Relaxed crystal structures

Ac4Cu3TeO12 (P-1), relaxed in r2SCAN:
{"group": "P-1", "cell": {"a": 5.661, "b": 5.582, "c": 8.331, "alpha": 88.48, "beta": 90.78, "gamma": 90.22}, "sites": [["Te", "1d", 0.5, 0, 0], ["Cu", "1c", 0, 0.5, 0], ["Cu", "1f", 0.5, 0, 0.5], ["Cu", "1g", 0, 0.5, 0.5], ["Ac", "2i", 0.9912, 0.0194, 0.2737], ["Ac", "2i", 0.491, 0.5085, 0.2706], ["O", "2i", 0.0538, 0.4765, 0.2296], ["O", "2i", 0.4354, 0.9958, 0.2274], ["O", "2i", 0.6824, 0.2858, 0.0313], ["O", "2i", 0.775, 0.8098, 0.0464], ["O", "2i", 0.7517, 0.2453, 0.4862], ["O", "2i", 0.7429, 0.7491, 0.4807]]}
